Relaxed surfaces of Er2Se3O9 (P-1)

Miller indices refer to the conventional cell with roughly a = 7.0 Å, b = 8.0 Å, c = 8.9 Å, alpha = 71.4°, beta = 70.1°, gamma = 65.9°. A slab's termination, or an adsorbate's site, needn't be the most stable one. Unless it was free, the lattice is the bulk crystal's, which may come from another functional.

A (111) slab (8 Er, 36 O and 12 Se atoms), relaxed in r2SCAN:
56
Lattice="8.2203 0 0 3.3384 8.6097 0 0 0 27.4577" pbc="T T F"
O 3.447 2.243 7.75
Se 2.87 0.72 8.174
O 10.053 7.346 8.29
Se 9.019 6.023 8.497
O 1.86 4.725 8.57
O 7.544 8.526 8.777
Er 3.115 3.368 9.635
O 2.097 1.254 9.658
Er 9.384 8.598 10.029
Se 4.388 6.697 10.143
O 5.126 2.331 10.169
O 8.685 6.393 10.172
O 3.921 5.187 10.718
O 3.233 7.823 10.745
O 6.892 4.28 10.761
O 7.375 1.647 11.033
O 5.577 7.202 11.281
Se 6.222 2.882 11.373
O 1.826 3.141 11.394
Er 1.228 0.9 11.717
Er 7.429 6.06 12.008
O 8.562 8.176 12.061
O 3.258 1.197 12.674
O 9.168 5.108 12.916
Se 1.926 3.761 12.998
Se 4.45 0.31 13.425
O 0.396 0.038 13.606
O 9.154 2.533 13.643
O 6.45 4.973 13.815
O 6.987 7.469 13.852
Se 2.934 7.196 14.033
O 6.435 2.399 14.541
Se 5.457 3.746 14.46
O 4.125 6.31 14.784
O 10.38 7.94 15.397
Er 8.175 1.447 15.45
Er 6.156 6.607 15.741
O 5.557 4.365 16.063
Se 9.382 4.624 16.085
O 1.807 0.305 16.177
O 8.229 5.859 16.425
O 3.463 2.32 16.739
O 8.712 3.227 16.697
O 7.489 8.294 16.713
Se 2.995 0.81 17.315
O 6.919 1.114 17.286
O 2.257 5.176 17.289
Er 9.558 7.519 17.429
Er 4.268 4.138 17.823
O 5.287 6.253 17.8
O 3.178 7.59 18.681
O 5.524 2.782 18.887
Se 6.585 1.484 18.96
O 5.551 0.16 19.167
Se 4.513 6.787 19.283
O 3.936 5.264 19.708

A (100) slab (8 Er, 36 O and 12 Se atoms), relaxed in r2SCAN:
56
Lattice="8.0121 0 0 2.8333 8.4344 0 0 0 28.0438" pbc="T T F"
O 4.701 4.124 7.747
Se 5.108 5.64 8.367
O 9.235 7.639 8.409
Se 7.48 0.476 8.658
O 3.637 6.338 8.735
O 6.498 1.834 8.785
Er 4.799 2.877 9.577
O 5.586 5.019 9.937
O 3.844 0.887 10.049
O 2.726 3.847 10.017
Er 9.859 6.251 10.028
O 7.815 0.07 10.33
Se 1.258 3.046 10.398
O 8.5 4.513 10.889
O 7.833 6.993 10.898
Se 7.041 8.424 11.416
O 5.815 2.979 11.538
O 1.596 2.226 11.821
O 5.584 7.605 11.819
Er 6.572 5.276 11.914
O 2.782 6.517 11.972
Er 0.778 0.208 12.397
O 6.887 1.061 12.984
O 4.636 4.974 13.05
Se 5.92 2.403 13.159
Se 3.157 5.635 13.406
O 6.976 3.652 13.628
O 7.674 6.055 13.788
O 3.579 7.065 14.256
O 1.444 1.033 14.415
Se 8.097 7.485 14.638
Se 2.5 2.282 14.885
O 6.617 8.146 14.994
O 1.533 3.625 15.06
Er 7.642 4.478 15.647
O 8.472 6.602 16.072
Er 4.681 7.844 16.13
O 6.824 2.46 16.223
O 5.669 5.515 16.225
O 2.605 1.706 16.506
Se 4.212 4.696 16.628
O 3.421 6.127 17.146
O 7.932 0.172 17.155
Se 7.162 1.639 17.646
O 8.617 4.615 17.714
O 5.695 0.838 18.027
O 4.576 3.798 17.995
Er 9.407 6.869 18.016
O 5.667 8.101 18.106
Er 3.622 1.808 18.467
O 1.923 2.851 19.258
O 7.616 6.782 19.309
Se 8.952 4.21 19.386
O 2.018 5.48 19.634
Se 6.146 7.48 19.676
O 3.72 0.561 20.296

A (010) slab (8 Er, 36 O and 12 Se atoms), relaxed in r2SCAN:
56
Lattice="6.9538 0 0 -3.038 8.3629 0 0 0 30.4356" pbc="T T F"
O -0.064 3.441 8.137
O 3.35 1.229 8.695
Se -0.026 2.092 9.141
O 0.545 6.984 9.42
Se 3.558 6.203 9.634
Se 2.685 0.032 9.685
O 2.415 4.924 9.833
O 4.869 5.108 9.783
Er 0.151 4.873 9.89
O 5.696 2.548 10.235
O 1.248 2.637 10.168
Er 3.525 2.908 10.213
O 3.341 0.707 11.131
O 3.547 7.009 11.088
O 0.138 4.98 12.029
O 3.366 3.001 12.42
O -1.06 7.136 12.995
O 0.956 1.071 13.166
O 1.427 6.954 13.221
Er 3.652 7.393 13.244
Er 3.211 0.745 13.355
O 5.433 0.975 13.402
Se -0.315 2.201 13.441
Se 0.075 5.927 13.409
Se 2.836 3.996 13.723
O 4.003 5.198 13.797
O 3.232 2.826 14.905
O -0.127 2.488 15.072
O 0.033 8.079 15.364
O 3.627 7.741 15.53
O 2.856 5.369 16.639
Se 4.024 6.571 16.712
Se 3.259 0.004 16.995
O 4.465 1.229 17.033
Se -0.17 4.64 17.026
Er -0.268 1.459 17.081
Er 3.208 3.174 17.191
O 5.433 3.613 17.215
O 1.988 1.133 17.27
O 0.966 3.431 17.441
O 3.494 7.566 18.015
O -0.232 5.587 18.407
O -0.397 1.497 19.304
O 3.312 3.558 19.348
Er 3.335 7.659 20.223
O 1.164 8.019 20.201
O -1.342 7.93 20.267
Er -0.245 5.694 20.546
O 4.445 5.643 20.603
O 1.99 5.459 20.652
Se 0.259 2.173 20.75
Se 3.302 4.364 20.801
O -0.639 3.583 21.016
Se 2.97 0.112 21.295
O 6.547 0.975 21.741
O -0.03 7.126 22.299

A (211) slab (12 Er, 54 O and 18 Se atoms), relaxed in r2SCAN:
84
Lattice="9.8975 0 0 -1.6505 12.1313 0 0 0 24.849" pbc="T T F"
O 3.786 3.111 7.628
O 8.532 4.307 7.588
O 4.246 9.521 7.746
O -0.606 8.108 7.846
Se 2.023 0.532 8.201
O 6.997 11.481 8.403
O 1.555 4.197 8.51
Se 7.477 5.21 8.543
Se 3.22 4.408 8.553
O 0.209 10.996 8.594
O 6.127 4.231 8.703
O 1.864 8.506 8.706
Se 4.777 8.313 8.79
O 6.449 8.505 8.825
O 3.617 0.59 8.867
O 6.067 0.022 9.033
O 7.792 1.83 9.037
Se 0.514 7.563 8.987
Er 8.236 9.691 8.995
Er 2.729 10.513 9.023
Er 5.262 2.232 9.071
Er -0.234 3.195 9.122
O 1.02 1.308 9.303
Se 7.714 0.181 9.512
O 3.719 3.706 10.074
O 8.313 4.868 10.058
O -0.227 8.434 10.317
O 4.237 9.115 10.252
O 7.728 9.963 11.125
O 2.379 10.626 11.17
O 5.3 2.063 11.282
O 0.196 3.444 11.258
Se 6.031 6.773 11.692
O 2.74 5.679 12.022
O 5.948 5.12 12.166
O 7.69 2.574 12.266
Er 4.01 3.883 12.317
Er 8.418 4.737 12.342
O 7.64 6.968 12.264
O 5.499 10.752 12.345
Se 1.484 11.601 12.264
Se 0.684 2.308 12.445
Se 7.15 10.94 12.404
O 2.335 2.496 12.504
Er -0.584 8.511 12.507
Er 3.824 9.365 12.532
Se 6.35 1.647 12.585
O 0.194 6.28 12.585
O 0.144 10.674 12.583
O 1.886 8.128 12.683
O 5.094 7.569 12.827
Se 1.803 6.475 13.157
O 7.638 9.804 13.591
O 2.534 11.185 13.567
O 5.455 2.622 13.679
O 0.106 3.285 13.724
O 8.061 4.814 14.532
O 3.597 4.133 14.597
O -0.479 8.38 14.791
O 4.115 9.542 14.775
Se 1.77 0.936 15.337
O 6.814 11.939 15.546
Er 8.068 10.053 15.727
O 3.417 1.095 15.816
Er 5.105 2.735 15.826
Er 2.572 11.016 15.778
O 0.042 11.417 15.812
Er -0.402 3.557 15.854
Se 7.32 5.685 15.862
O 5.867 0.527 15.982
O 1.385 4.743 16.024
O 5.97 4.742 16.143
Se 3.057 4.935 16.059
O 1.707 9.017 16.146
O 7.625 2.252 16.255
Se 0.357 8.038 16.306
Se 4.614 8.84 16.296
O 6.279 9.051 16.339
O 0.837 1.767 16.446
Se 7.462 0.585 16.648
O 8.44 5.14 17.003
O 3.588 3.727 17.103
O 4.048 10.137 17.221
O -0.698 8.94 17.261
